Relaxed crystal structures

AgCuHgSnSe4 (I-4), relaxed in r2SCAN+rVV10:
{"group": "I-4", "cell": {"a": 5.981, "c": 11.58}, "sites": [["Ag", "2a", 0, 0, 0], ["Cu", "2b", 0, 0, 0.5], ["Hg", "2c", 0, 0.5, 0.25], ["Sn", "2d", 0, 0.5, 0.75], ["Se", "8g", 0.2254, 0.2419, 0.6155]]}

AgCuHgSnSe4 (I-4), relaxed in r2SCANh:
{"group": "I-4", "cell": {"a": 5.983, "c": 11.706}, "sites": [["Ag", "2a", 0, 0, 0], ["Cu", "2b", 0, 0, 0.5], ["Hg", "2c", 0, 0.5, 0.25], ["Sn", "2d", 0, 0.5, 0.75], ["Se", "8g", 0.2247, 0.2432, 0.6176]]}

AgCuHgSnSe4 (I-4), relaxed in r2SCANh:
{"group": "I-4", "cell": {"a": 5.858, "c": 12.235}, "sites": [["Ag", "2a", 0, 0, 0], ["Cu", "2c", 0, 0.5, 0.25], ["Hg", "2b", 0, 0, 0.5], ["Sn", "2d", 0, 0.5, 0.75], ["Se", "8g", 0.2378, 0.257, 0.1352]]}
